Relaxed structures: P63/mmc GaS(0001) on P63/mmc MoTe2(0001)

7 cells of GaS(0001) on 7 of MoTe2(0001), with [5-1-40] along [5-4-10]; the film is strained by −0.9% and −0.9% in the plane and +0.8% along its normal. The learned potential PET-MAD placed the film on the substrate, for up to three pairs of terminations. DFT then relaxed up to 6 Å on each side of the interface, with the rest of the substrate held and the rest of the film rigid, and the same atoms of each slab alone.

The interface (42 Ga, 28 Mo, 42 S and 56 Te atoms), relaxed in r2SCAN+rVV10:
168
Lattice="-1.7729 9.2123 0 -7.0916 -6.1415 0 0 0 64" pbc="T T F"
Te -7.097 -2.047 7.732
Te -3.551 -2.047 7.732
Te -5.324 1.024 7.732
Te -1.778 1.024 7.732
Te -7.097 4.094 7.732
Te -3.551 4.094 7.732
Te -1.778 7.165 7.732
Mo -7.099 -4.094 9.521
Mo -5.326 -1.023 9.521
Mo -1.78 -1.023 9.521
Mo -7.099 2.048 9.521
Mo -3.553 2.048 9.521
Mo -5.326 5.119 9.521
Mo -1.78 5.119 9.521
Te -7.098 -2.047 11.315
Te -3.552 -2.047 11.315
Te -5.325 1.023 11.315
Te -1.779 1.023 11.315
Te -7.098 4.094 11.315
Te -3.552 4.094 11.315
Te -1.779 7.165 11.315
Te -7.092 -4.094 14.793
Te -5.319 -1.024 14.793
Te -1.773 -1.024 14.793
Te -7.092 2.047 14.793
Te -3.546 2.047 14.793
Te -5.319 5.118 14.793
Te -1.773 5.118 14.793
Mo -7.092 -2.047 16.588
Mo -3.546 -2.047 16.588
Mo -5.319 1.024 16.588
Mo -1.773 1.024 16.588
Mo -7.092 4.094 16.588
Mo -3.546 4.094 16.588
Mo -1.773 7.165 16.588
Te -7.092 -4.094 18.384
Te -5.319 -1.024 18.384
Te -1.773 -1.024 18.384
Te -7.092 2.047 18.384
Te -3.546 2.047 18.384
Te -5.319 5.118 18.384
Te -1.773 5.118 18.384
Te -7.092 -2.047 21.913
Te -3.546 -2.047 21.913
Te -5.319 1.024 21.913
Te -1.773 1.024 21.913
Te -7.092 4.094 21.913
Te -3.546 4.094 21.913
Te -1.773 7.165 21.913
Mo -7.092 -4.094 23.708
Mo -5.319 -1.024 23.708
Mo -1.773 -1.024 23.708
Mo -7.092 2.047 23.708
Mo -3.546 2.047 23.708
Mo -5.319 5.118 23.708
Mo -1.773 5.118 23.708
Te -7.092 -2.047 25.503
Te -3.546 -2.047 25.503
Te -5.319 1.024 25.503
Te -1.773 1.024 25.503
Te -7.092 4.094 25.503
Te -3.546 4.094 25.503
Te -1.773 7.165 25.503
Te -7.076 -4.079 28.956
Te -5.311 -1.01 28.955
Te -1.77 -1.009 28.955
Te -7.082 2.052 28.955
Te -3.538 2.063 28.952
Te -5.309 5.13 28.952
Te -1.764 5.129 28.953
Mo -7.082 -2.029 30.75
Mo -3.546 -2.039 30.748
Mo -5.305 1.032 30.75
Mo -1.765 1.044 30.742
Mo -7.075 4.098 30.743
Mo -3.538 4.108 30.745
Mo -1.772 7.172 30.744
Te -7.068 -4.083 32.524
Te -5.309 -1.009 32.547
Te -1.775 -1.001 32.523
Te -7.087 2.046 32.529
Te -3.531 2.071 32.538
Te -5.308 5.124 32.541
Te -1.771 5.131 32.54
S -4.529 -2.759 36.093
S -7.306 -0.567 36.094
S -4.022 0.738 36.097
S -0.741 2.061 36.123
S -6.803 2.954 36.114
S -3.513 4.255 36.082
S -2.995 7.758 36.125
Ga -5.794 -4.361 37.195
Ga -5.287 -0.865 37.19
Ga -2.002 0.447 37.198
Ga -8.058 1.33 37.197
Ga -4.771 2.648 37.184
Ga -1.493 3.974 37.187
Ga -4.277 6.146 37.185
Ga -5.793 -4.369 39.627
Ga -5.286 -0.863 39.625
Ga -1.996 0.452 39.629
Ga -8.069 1.33 39.628
Ga -4.777 2.647 39.623
Ga -1.488 3.966 39.623
Ga -4.274 6.154 39.623
S -4.526 -2.764 40.714
S -7.312 -0.57 40.714
S -4.019 0.746 40.714
S -0.727 2.062 40.714
S -6.806 2.939 40.714
S -3.513 4.255 40.714
S -3.006 7.765 40.714
S -5.788 -4.365 43.896
S -5.281 -0.856 43.896
S -1.989 0.46 43.896
S -8.067 1.338 43.896
S -4.775 2.654 43.896
S -1.482 3.97 43.896
S -4.268 6.163 43.896
Ga -4.522 -2.758 44.984
Ga -7.308 -0.564 44.984
Ga -4.015 0.752 44.984
Ga -0.723 2.068 44.984
Ga -6.801 2.945 44.984
Ga -3.509 4.261 44.984
Ga -3.002 7.771 44.984
Ga -4.524 -2.766 47.42
Ga -7.31 -0.573 47.42
Ga -4.017 0.743 47.42
Ga -0.725 2.059 47.42
Ga -6.803 2.937 47.42
Ga -3.511 4.253 47.42
Ga -3.004 7.762 47.42
S -5.79 -4.375 48.507
S -5.284 -0.865 48.507
S -1.991 0.451 48.507
S -8.07 1.328 48.507
S -4.777 2.644 48.507
S -1.485 3.96 48.507
S -4.271 6.154 48.507
S -4.52 -2.757 51.689
S -7.306 -0.564 51.689
S -4.013 0.752 51.689
S -0.721 2.068 51.689
S -6.799 2.946 51.689
S -3.507 4.262 51.689
S -3 7.771 51.689
Ga -5.784 -4.366 52.776
Ga -5.278 -0.857 52.776
Ga -1.985 0.459 52.776
Ga -8.064 1.337 52.776
Ga -4.771 2.653 52.776
Ga -1.479 3.969 52.776
Ga -4.265 6.162 52.776
Ga -5.783 -4.365 55.221
Ga -5.277 -0.856 55.221
Ga -1.984 0.46 55.221
Ga -8.063 1.337 55.221
Ga -4.77 2.653 55.221
Ga -1.478 3.969 55.221
Ga -4.264 6.163 55.221
S -4.517 -2.756 56.313
S -7.303 -0.562 56.313
S -4.01 0.754 56.313
S -0.718 2.07 56.313
S -6.796 2.947 56.313
S -3.504 4.263 56.313
S -2.997 7.773 56.313

The strained slab of P63/mmc GaS(0001) alone (42 Ga and 42 S atoms), relaxed in r2SCAN+rVV10:
84
Lattice="-1.7729 9.2123 0 -7.0916 -6.1415 0 0 0 33.6" pbc="T T F"
S -4.527 -2.765 6.687
S -7.313 -0.571 6.687
S -4.02 0.745 6.687
S -0.728 2.061 6.687
S -6.806 2.938 6.687
S -3.514 4.254 6.687
S -3.007 7.764 6.687
Ga -5.793 -4.374 7.78
Ga -5.287 -0.864 7.78
Ga -1.994 0.452 7.78
Ga -8.073 1.329 7.78
Ga -4.78 2.645 7.78
Ga -1.488 3.961 7.78
Ga -4.274 6.154 7.78
Ga -5.793 -4.373 10.224
Ga -5.286 -0.863 10.224
Ga -1.994 0.453 10.224
Ga -8.072 1.33 10.224
Ga -4.78 2.646 10.224
Ga -1.487 3.962 10.224
Ga -4.273 6.156 10.224
S -4.528 -2.763 11.313
S -7.314 -0.57 11.313
S -4.021 0.746 11.313
S -0.729 2.062 11.313
S -6.807 2.939 11.313
S -3.515 4.255 11.313
S -3.008 7.765 11.313
S -5.79 -4.365 14.495
S -5.283 -0.856 14.495
S -1.991 0.46 14.495
S -8.069 1.338 14.495
S -4.777 2.654 14.495
S -1.484 3.97 14.495
S -4.27 6.163 14.495
Ga -4.524 -2.757 15.584
Ga -7.31 -0.564 15.584
Ga -4.017 0.752 15.584
Ga -0.725 2.068 15.584
Ga -6.803 2.945 15.584
Ga -3.511 4.262 15.584
Ga -3.004 7.771 15.584
Ga -4.526 -2.766 18.02
Ga -7.312 -0.573 18.02
Ga -4.019 0.744 18.02
Ga -0.727 2.06 18.02
Ga -6.805 2.937 18.02
Ga -3.513 4.253 18.02
Ga -3.006 7.762 18.02
S -5.792 -4.375 19.107
S -5.285 -0.865 19.107
S -1.993 0.451 19.107
S -8.072 1.328 19.107
S -4.779 2.644 19.107
S -1.486 3.961 19.107
S -4.272 6.154 19.107
S -4.522 -2.757 22.289
S -7.308 -0.564 22.289
S -4.015 0.752 22.289
S -0.723 2.068 22.289
S -6.801 2.946 22.289
S -3.509 4.262 22.289
S -3.002 7.771 22.289
Ga -5.786 -4.366 23.376
Ga -5.28 -0.856 23.376
Ga -1.987 0.46 23.376
Ga -8.066 1.337 23.376
Ga -4.773 2.653 23.376
Ga -1.481 3.969 23.376
Ga -4.267 6.162 23.376
Ga -5.785 -4.365 25.82
Ga -5.279 -0.856 25.82
Ga -1.986 0.46 25.82
Ga -8.065 1.337 25.82
Ga -4.772 2.654 25.82
Ga -1.479 3.97 25.82
Ga -4.265 6.163 25.82
S -4.519 -2.756 26.913
S -7.305 -0.562 26.913
S -4.012 0.754 26.913
S -0.72 2.07 26.913
S -6.798 2.947 26.913
S -3.506 4.263 26.913
S -2.999 7.773 26.913
